Relaxed structures: Pd2Bi

In Pd2Bi, one Pd atom in 18 (13-fold site) was replaced by Ni or Ag. All runs used one cell of 27 atoms, in which the atoms and the lattice relaxed.

Pd2Bi (P-62m), relaxed in r2SCAN:
{"group": "P-62m", "cell": {"a": 7.718, "c": 3.282}, "sites": [["Bi", "1a", 0, 0, 0], ["Bi", "2d", "1/3", "2/3", 0.5], ["Pd", "3f", 0, 0.6325, 0], ["Pd", "3g", 0, 0.2981, 0.5]]}

Pd2Bi (P-62m), relaxed in PBEsol:
{"group": "P-62m", "cell": {"a": 7.694, "c": 3.206}, "sites": [["Bi", "1a", 0, 0, 0], ["Bi", "2d", "1/3", "2/3", 0.5], ["Pd", "3f", 0, 0.3655, 0], ["Pd", "3g", 0, 0.7, 0.5]]}

Pd2Bi (P-62m), relaxed in HSE06:
{"group": "P-62m", "cell": {"a": 7.695, "c": 3.263}, "sites": [["Bi", "1a", 0, 0, 0], ["Bi", "2d", "1/3", "2/3", 0.5], ["Pd", "3f", 0, 0.6325, 0], ["Pd", "3g", 0, 0.2977, 0.5]]}

Ni substituting for Pd (13-fold site) in Pd2Bi (P-62m), 1 in 18, relaxed in r2SCAN:
{"group": "Amm2", "cell": {"a": 9.875, "b": 13.32, "c": 7.679}, "sites": [["Bi", "2a", 0, 0, 0.0331], ["Bi", "4c", 0.3324, 0, 0.991], ["Bi", "4e", 0.5, 0.1675, 0.4945], ["Bi", "8f", 0.1638, 0.1619, 0.4994], ["Ni", "2a", 0, 0, 0.3846], ["Pd", "2b", 0.5, 0, 0.6947], ["Pd", "4c", 0.1485, 0, 0.7128], ["Pd", "4c", 0.3322, 0, 0.3615], ["Pd", "4d", 0, 0.1844, 0.8258], ["Pd", "4e", 0.5, 0.1473, 0.1425], ["Pd", "8f", 0.1745, 0.1523, 0.1475], ["Pd", "8f", 0.3334, 0.1839, 0.8109]]}

Ni substituting for Pd (13-fold site) in Pd2Bi (P-62m), 1 in 18, relaxed in PBEsol:
{"group": "Amm2", "cell": {"a": 9.613, "b": 13.28, "c": 7.677}, "sites": [["Bi", "2a", 0, 0, 0.0214], ["Bi", "4c", 0.3325, 0, 0.9947], ["Bi", "4e", 0.5, 0.1676, 0.4973], ["Bi", "8f", 0.1644, 0.1631, 0.4988], ["Ni", "2a", 0, 0, 0.3739], ["Pd", "2b", 0.5, 0, 0.6956], ["Pd", "4c", 0.1548, 0, 0.706], ["Pd", "4c", 0.3311, 0, 0.362], ["Pd", "4d", 0, 0.1827, 0.8222], ["Pd", "4e", 0.5, 0.1485, 0.1472], ["Pd", "8f", 0.1697, 0.1524, 0.1493], ["Pd", "8f", 0.3328, 0.183, 0.8144]]}

Ni substituting for Pd (13-fold site) in Pd2Bi (P-62m), 1 in 18, relaxed in HSE06:
{"group": "Amm2", "cell": {"a": 9.776, "b": 13.239, "c": 7.699}, "sites": [["Bi", "2a", 0, 0, 0.0182], ["Bi", "4c", 0.3324, 0, 0.996], ["Bi", "4e", 0.5, 0.1679, 0.4984], ["Bi", "8f", 0.1639, 0.163, 0.498], ["Ni", "2a", 0, 0, 0.3711], ["Pd", "2b", 0.5, 0, 0.699], ["Pd", "4c", 0.1569, 0, 0.7075], ["Pd", "4c", 0.3318, 0, 0.3645], ["Pd", "4d", 0, 0.1839, 0.8199], ["Pd", "4e", 0.5, 0.147, 0.1482], ["Pd", "8f", 0.1684, 0.1508, 0.1488], ["Pd", "8f", 0.3324, 0.1841, 0.8139]]}

Ag substituting for Pd (13-fold site) in Pd2Bi (P-62m), 1 in 18, relaxed in r2SCAN:
{"group": "Amm2", "cell": {"a": 9.919, "b": 13.426, "c": 7.724}, "sites": [["Ag", "2a", 0, 0, 0.3728], ["Bi", "2a", 0, 0, 0.9603], ["Bi", "4c", 0.3334, 0, 0.0055], ["Bi", "4e", 0.5, 0.1629, 0.4955], ["Bi", "8f", 0.1713, 0.1761, 0.5082], ["Pd", "2b", 0.5, 0, 0.7059], ["Pd", "4c", 0.1872, 0, 0.6885], ["Pd", "4c", 0.3321, 0, 0.3662], ["Pd", "4d", 0, 0.188, 0.8139], ["Pd", "4e", 0.5, 0.1518, 0.1435], ["Pd", "8f", 0.1543, 0.1395, 0.1571], ["Pd", "8f", 0.3375, 0.1833, 0.8184]]}

Ag substituting for Pd (13-fold site) in Pd2Bi (P-62m), 1 in 18, relaxed in PBEsol:
{"group": "Amm2", "cell": {"a": 9.623, "b": 13.43, "c": 7.707}, "sites": [["Ag", "2a", 0, 0, 0.366], ["Bi", "2a", 0, 0, 0.9752], ["Bi", "4c", 0.3335, 0, 0.0027], ["Bi", "4e", 0.5, 0.1635, 0.496], ["Bi", "8f", 0.1698, 0.1741, 0.5068], ["Pd", "2b", 0.5, 0, 0.7017], ["Pd", "4c", 0.1766, 0, 0.689], ["Pd", "4c", 0.3316, 0, 0.3652], ["Pd", "4d", 0, 0.1846, 0.8161], ["Pd", "4e", 0.5, 0.1527, 0.1452], ["Pd", "8f", 0.1604, 0.1439, 0.1568], ["Pd", "8f", 0.3357, 0.1821, 0.8186]]}

Ag substituting for Pd (13-fold site) in Pd2Bi (P-62m), 1 in 18, relaxed in HSE06:
{"group": "Amm2", "cell": {"a": 9.811, "b": 13.462, "c": 7.691}, "sites": [["Ag", "2a", 0, 0, 0.3687], ["Bi", "2a", 0, 0, 0.9732], ["Bi", "4c", 0.334, 0, 0.0027], ["Bi", "4e", 0.5, 0.1631, 0.496], ["Bi", "8f", 0.1706, 0.1749, 0.5076], ["Pd", "2b", 0.5, 0, 0.7041], ["Pd", "4c", 0.1759, 0, 0.6901], ["Pd", "4c", 0.3326, 0, 0.3675], ["Pd", "4d", 0, 0.1856, 0.8157], ["Pd", "4e", 0.5, 0.1524, 0.1432], ["Pd", "8f", 0.1612, 0.1422, 0.1554], ["Pd", "8f", 0.3353, 0.1829, 0.8179]]}
